Relaxed point defects in SbAl3I6 (P21)

Each is one defect in a periodic cell, named by the atoms that it adds and removes. Nearby atoms may have rearranged, and its site needn't be the most stable one. Unless it was free, the lattice is the bulk crystal's, which may come from another functional.

Be in place of one Al atom (Al17BeI36Sb6, charge -1), loosely relaxed in r2SCAN+rVV10:
60
Lattice="-11.2894 0 0.0422 -5.608 0 -9.8112 0 -20.9187 0" pbc="T T T"
Al -8.868 -18.086 -9.313
Al -8.903 -11.307 -9.324
Al -8.916 -4.251 -9.324
I -8.865 -20.848 -9.246
I -8.738 -13.952 -9.234
I -8.887 -6.955 -9.21
Be -6.436 -14.618 -8.855
Al -6.41 -7.752 -8.879
Al -6.416 -0.721 -8.886
Sb -6.439 -17.126 -8.827
Sb -6.437 -10.39 -8.831
Sb -6.436 -3.389 -8.838
I -12.913 -7.084 -7.984
I -12.877 -14.065 -7.938
I -12.921 -0.139 -7.942
I -10.482 -17.514 -7.496
I -10.433 -10.543 -7.499
I -10.458 -3.541 -7.5
I -5.68 -13.935 -6.629
I -5.697 -20.837 -6.514
Al -5.567 -18.077 -6.516
Al -5.524 -11.29 -6.492
I -5.687 -6.938 -6.486
Al -5.546 -4.232 -6.474
I -14.443 -17.595 -6.076
I -14.442 -10.576 -6.124
I -14.447 -3.634 -6.082
I -9.797 -7.031 -5.075
I -9.757 -0.059 -5.079
I -9.707 -14.01 -5.02
I -7.144 -17.489 -4.677
I -7.107 -10.532 -4.715
I -7.145 -3.527 -4.701
I -2.425 -14.055 -3.74
I -2.475 -7.115 -3.659
I -2.467 -0.143 -3.703
I -11.237 -17.394 -3.269
I -11.235 -10.453 -3.29
Al -11.383 -7.761 -3.297
I -11.231 -3.442 -3.28
Al -11.364 -0.71 -3.296
Al -11.334 -14.649 -3.242
I -6.478 -7.028 -2.296
I -6.447 -0.055 -2.266
I -6.478 -13.993 -2.237
I -3.996 -17.531 -1.817
I -3.996 -10.579 -1.795
I -3.994 -3.606 -1.813
Sb -10.482 -20.783 -0.934
Al -10.517 -11.284 -0.884
Sb -10.478 -6.902 -0.942
Al -10.503 -4.244 -0.896
Al -10.542 -18.103 -0.843
Sb -10.583 -13.926 -0.802
I -8.028 -10.459 -0.586
I -8.035 -3.45 -0.566
I -8.043 -17.398 -0.543
Al -7.998 -7.77 -0.462
Al -8.052 -14.655 -0.416
Al -8.006 -0.722 -0.443

Be in place of one Al atom (Al17BeI36Sb6, charge +1), loosely relaxed in r2SCAN+rVV10:
60
Lattice="-11.2894 0 0.0422 -5.608 0 -9.8112 0 -20.9187 0" pbc="T T T"
Al -8.91 -18.165 -9.393
Al -8.942 -4.217 -9.351
I -8.889 -20.857 -9.205
Al -8.861 -11.186 -9.198
I -8.878 -6.94 -9.18
Sb -6.398 -17.36 -8.887
Al -6.411 -0.742 -8.899
I -8.89 -13.894 -8.845
Al -6.395 -7.645 -8.812
Sb -6.455 -3.391 -8.826
Sb -6.378 -10.319 -8.714
Al -6.42 -14.721 -8.629
I -13.618 -13.885 -8.414
I -12.92 -0.048 -8.011
I -12.944 -7.078 -7.882
I -10.495 -17.385 -7.624
I -10.481 -10.461 -7.457
I -10.488 -3.511 -7.536
I -5.599 -20.899 -6.517
Al -5.465 -18.218 -6.531
Al -5.455 -11.193 -6.36
I -5.662 -6.89 -6.428
Al -5.536 -4.171 -6.444
I -5.676 -13.923 -6.263
I -14.395 -17.489 -6.114
I -14.437 -3.566 -6.1
I -14.317 -10.779 -5.941
I -9.897 -14.001 -5.063
I -9.784 -0.101 -5.145
I -9.749 -6.99 -5.038
I -7.148 -17.499 -4.844
I -7.164 -3.484 -4.699
I -7.07 -10.417 -4.639
Be -11.149 -15.189 -3.693
I -2.486 -7.175 -3.66
I -2.478 -0.123 -3.69
I -11.065 -17.546 -3.476
Al -11.39 -0.784 -3.37
I -11.158 -10.411 -3.263
Al -11.369 -7.672 -3.286
I -11.238 -3.481 -3.308
I -1.582 -14.126 -2.543
I -6.5 -13.98 -2.5
I -6.457 -0.05 -2.324
I -6.406 -6.981 -2.224
I -3.939 -17.525 -1.905
I -3.976 -3.593 -1.851
I -3.9 -10.736 -1.748
Sb -10.483 -20.885 -0.995
Al -10.533 -18.244 -0.997
Al -8.088 -14.943 -0.911
Sb -10.475 -6.856 -0.912
Al -10.51 -4.195 -0.894
Al -10.461 -11.012 -0.843
I -7.988 -17.522 -0.684
Sb -10.526 -13.734 -0.713
I -7.976 -10.354 -0.559
I -8.02 -3.458 -0.561
Al -7.977 -0.763 -0.483
Al -7.969 -7.624 -0.404

Be in place of one Al atom (Al17BeI36Sb6, atomic moments summing to 0.6 μB), relaxed in r2SCAN+rVV10:
60
Lattice="-11.2894 0 0.0422 -5.608 0 -9.8112 0 -20.9187 0" pbc="T T T"
Al -8.864 -18.117 -9.308
I -8.741 -13.974 -9.276
Al -8.923 -11.336 -9.306
Al -8.932 -4.237 -9.329
I -8.885 -20.839 -9.233
I -8.899 -6.95 -9.203
Al -6.421 -7.725 -8.876
Al -6.42 -0.723 -8.886
Sb -6.428 -17.15 -8.837
Be -6.439 -14.65 -8.844
Sb -6.465 -10.378 -8.846
Sb -6.446 -3.388 -8.838
I -12.859 -14.051 -7.97
I -12.884 -7.121 -7.973
I -12.914 -0.101 -7.95
I -10.457 -3.522 -7.493
I -10.396 -17.441 -7.442
I -10.387 -10.583 -7.419
I -5.722 -13.951 -6.619
I -5.701 -20.855 -6.498
Al -5.564 -18.127 -6.522
Al -5.568 -11.309 -6.506
I -5.682 -6.941 -6.485
Al -5.541 -4.224 -6.473
I -14.475 -10.617 -6.174
I -14.455 -17.548 -6.121
I -14.435 -3.644 -6.104
I -9.802 -7.038 -5.082
I -9.757 -0.04 -5.078
I -9.64 -14.018 -4.985
I -7.123 -17.474 -4.673
I -7.11 -10.516 -4.694
I -7.143 -3.524 -4.702
I -2.366 -14.016 -3.753
I -2.473 -0.121 -3.691
I -2.495 -7.165 -3.644
I -11.235 -17.399 -3.274
I -11.248 -10.457 -3.275
Al -11.384 -7.748 -3.295
I -11.236 -3.439 -3.292
Al -11.372 -0.715 -3.306
Al -11.3 -14.682 -3.219
I -6.544 -13.935 -2.308
I -6.487 -7.04 -2.311
I -6.452 -0.026 -2.28
I -4.001 -17.471 -1.796
I -4.061 -10.607 -1.772
I -4.008 -3.608 -1.825
Sb -10.476 -20.8 -0.937
Al -10.525 -18.132 -0.851
Al -10.517 -11.273 -0.88
Sb -10.479 -6.889 -0.939
Al -10.506 -4.224 -0.901
Sb -10.579 -13.925 -0.771
I -8.012 -17.396 -0.565
I -8.038 -10.455 -0.564
I -8.029 -3.446 -0.564
Al -7.998 -7.752 -0.458
Al -8.045 -14.693 -0.439
Al -7.99 -0.728 -0.445
